Relaxed structures from a DFT study of these cases:
- an As dangling bond (backed by one Al, one Ga and one In) with added Cl near the interface of Al2O3 on As-terminated In0.5Ga0.5As(001)
- an As dangling bond (backed by one Al, one Ga and one In) near the interface of Al2O3 on As-terminated In0.5Ga0.5As(001)

They can include metastable forms and reference structures, such as a clean host or a free molecule. Learned potentials proposed many of the starting structures, and made any amorphous part.

A periodic cell (Al58As56ClGa24H3In24O81, charge -2), relaxed in HSE06:
247
Lattice="11.849 0 0 0 11.7451 0 -0.5169 -0.4714 31.2563" pbc="T T T"
As 0.928 0.605 0.277
As 8.002 2.011 0.322
As 8.164 7.742 0.292
As 4.633 10.718 0.258
As 10.708 4.803 0.426
As 0.745 6.428 0.482
As 9.666 9.671 0.658
In 0.053 2.72 1.539
In 5.65 3.031 1.547
In 5.852 8.811 1.531
Ga 2.844 11.664 1.593
Ga 2.807 5.469 1.669
Ga 8.562 -0.003 1.756
In 11.778 8.562 1.836
Ga 9.067 5.936 1.864
As 7.427 4.385 3.03
As 4.21 7.196 2.972
As 4.218 1.413 3.114
As 10.173 1.368 3.096
As 1.581 10.103 3.143
As 1.492 4.12 3.28
As 7.354 10.158 3.259
As 10.222 7.297 3.508
Ga 8.755 2.828 4.522
In 5.803 5.799 4.535
In 11.758 11.596 4.544
Ga 2.89 8.604 4.583
In 5.739 11.667 4.632
Ga 2.925 2.784 4.701
In -0.049 5.642 4.734
Ga 8.761 8.783 4.778
As 1.494 1.293 6.1
As 7.394 1.381 6.068
As 10.085 4.237 6.121
As 4.272 4.315 6.111
As 1.526 7.196 6.131
As 7.352 7.239 6.121
As 4.192 10.131 6.099
As 10.19 10.223 6.163
In -0.12 2.769 7.544
Ga 8.77 -0.065 7.555
In 5.826 2.825 7.583
Ga 2.873 5.737 7.575
Ga 8.73 5.757 7.559
In -0.096 8.672 7.583
In 5.785 8.706 7.603
Ga 2.829 11.581 7.583
As 4.211 1.334 9.044
As 1.465 4.274 9.017
As 10.106 7.22 9.044
As 7.406 10.197 9.036
As 10.129 1.352 9.059
As 7.382 4.31 9.08
As 4.199 7.205 9.063
As 1.472 10.14 9.09
In -0.139 -0.124 10.53
In 5.819 -0.108 10.538
Ga 2.828 2.816 10.489
Ga 8.771 2.834 10.497
In -0.169 5.706 10.489
Ga 2.827 8.638 10.528
Ga 8.748 8.72 10.515
In 5.754 5.748 10.559
As 1.426 1.407 11.972
As 7.404 1.42 11.996
As 4.169 4.25 12.035
As 10.127 4.232 12.019
As 1.403 7.171 11.969
As 7.353 7.247 11.987
As 4.243 10.09 11.954
As 10.12 10.177 12.023
Ga 2.841 -0.134 13.274
Ga 8.697 5.72 13.384
Ga 8.792 -0.008 13.461
In 5.83 2.849 13.537
Ga 2.705 5.679 13.458
In -0.157 8.646 13.469
In -0.139 2.811 13.582
In 5.795 8.674 13.558
As 4.176 1.264 14.781
As 1.449 10.256 14.758
As 10.003 7.15 14.861
As 4.04 7.157 14.881
As 7.437 10.293 14.885
As 7.343 4.438 15.038
As 10.138 1.371 15.129
As 1.404 4.267 15.128
Ga 2.877 8.892 16.23
Ga 8.802 8.789 16.298
In 5.653 -0.179 16.37
Ga 2.807 2.54 16.401
In -0.072 -0.225 16.542
Ga 8.705 2.954 16.488
In 5.524 5.761 16.525
In 11.54 5.797 16.489
As 0.769 8.005 17.461
As 6.595 7.991 17.513
As 2.12 0.555 17.725
As 4.576 3.595 17.708
H 8.429 0.365 17.785
As 7.314 1.397 17.803
As 4.684 9.613 17.831
As 10.669 9.493 17.878
As 9.995 4.532 18.268
H 1.101 7.732 18.914
Al 3.02 3.955 19.425
O 9.611 -0.234 19.768
O 1.41 4.664 19.77
O -0.019 1.964 19.945
Al -0.16 3.749 19.89
O 6.872 5.916 19.853
Al 6.901 7.855 19.926
Al 1.557 1.043 20.022
Al 8.626 5.725 20.014
O 6.935 9.627 20.219
Al 7.431 1.753 20.258
O 4.533 0.326 20.385
O 2.765 2.436 20.429
O 8.771 7.501 20.415
Al 10.399 1.063 20.532
Al 8.341 10.677 20.539
O 9.109 2.337 20.56
O 3.811 5.169 20.563
Al 5.65 10.828 20.727
Al 4.425 1.931 20.848
O 6.028 2.757 20.766
Al 5.458 5.758 20.895
O 7.143 0.165 21.001
Al 2.125 5.839 21.054
O 5.426 7.527 21.096
O 1.118 -0.116 21.254
O 2.62 7.523 21.407
O 11.141 3.86 21.612
O 8.729 4.963 21.639
O 0.377 6.392 21.603
Al 9.835 8.252 21.687
O -0.314 8.899 21.831
O 9.134 9.884 21.9
Al 4.115 8.323 22.045
Al 9.314 3.32 22.057
O 4.735 10.029 22.078
O 10.519 0.767 22.307
O 6.21 5.119 22.413
Al 1.072 7.87 22.383
Al 0.635 10.418 22.369
O 4.302 2.712 22.525
Al 6.115 3.322 22.506
O 1.977 4.814 22.544
Al 0.164 5.001 22.646
O 7.757 2.567 22.679
Al 2.725 3.346 23.046
Al 7.894 5.889 22.962
O 9.272 7.166 23.002
O 1.93 9.414 23.024
Al 9.71 10.848 23.268
Al 11.42 1.863 23.382
O 1.236 2.505 23.409
Al 4.757 10.981 23.648
O 5.841 0.777 23.749
O 10.086 3.003 23.705
O 4.068 7.7 23.731
O 11.394 10.707 23.833
O 8.445 0.053 24.034
Al 7.418 1.5 24.064
O 1.17 7.353 24.087
O 3.519 0.506 24.2
O 7.067 7.084 24.177
O 6.078 3.133 24.344
O 11.394 5.183 24.319
O 8.27 4.848 24.436
O 6.111 10.06 24.422
O 9.019 9.464 24.517
Al 4.606 1.926 24.566
Al 8.769 7.74 24.622
Al 2.539 8.576 24.608
O 3.252 3.332 24.773
Al 5.379 7.156 24.77
Al 9.932 4.282 24.943
O 3.741 9.944 24.894
O -0.025 1.33 25.019
Al 7.695 10.479 25
Al 6.653 4.571 25.189
Al 1.474 2.349 25.321
O 5.119 5.465 25.307
Al 0.738 6.138 25.3
Al -0.149 -0.345 25.443
Al 3.018 -0.333 25.763
O 7.813 1.624 25.879
O 2.362 5.843 25.865
Al 3.601 4.68 26.025
O 9.518 7.001 25.962
O 1.343 10.712 26.001
Al 5.324 9.823 26.055
O 2.448 1.268 26.33
O 0.883 3.617 26.31
O 5.377 8.059 26.274
O 4.91 1.973 26.359
O 2.203 8.406 26.369
O 10.26 0.016 26.477
O 9.808 3.42 26.472
O 7.123 10.21 26.622
Al 9.455 1.635 26.655
O 6.787 4.04 26.83
Al 6.509 2.281 26.908
O 0.227 6.702 26.882
O 4.452 11.11 26.907
Al 10.542 7.553 27.257
O 11.136 9.23 27.275
Al 2.093 6.905 27.466
Al 1.176 9.573 27.48
Al 3.417 1.985 27.642
O 3.372 3.793 27.587
O 3.864 6.309 27.88
Al 1.136 3.646 28.03
Al 5.169 7.497 27.975
Al 10.536 10.772 27.984
Al 7.653 9.977 28.295
O 9.288 1.918 28.4
Al 9.683 3.675 28.353
Al 6.739 4.807 28.428
O 6.597 6.548 28.426
O 8.42 8.445 28.394
O 0.325 11.108 28.421
O 1.746 2.034 28.627
O 6.787 2.019 28.587
O 11.345 4.077 28.714
O 1.626 5.359 28.685
O 1.76 8.33 28.735
O 4.677 9.052 28.65
Al 4.673 11.128 28.743
O 8.991 11.098 28.739
O 8.454 4.88 28.808
O 10.316 6.734 28.838
O 2.771 10.854 28.898
O 4.36 1.243 28.977
O 6.509 11.127 29.02
Al 8.423 6.838 29.116
Al 3.614 4.933 29.166
Al 1.477 0.374 29.344
Al 7.889 0.751 29.286
O 5.389 4.123 29.3
Al -0.107 5.724 29.344
Al 3.116 9.118 29.615
Al 5.476 2.363 29.831
H 9.548 9.416 30.481
Cl 3.767 6.805 30.622
As 3.091 3.37 31.241
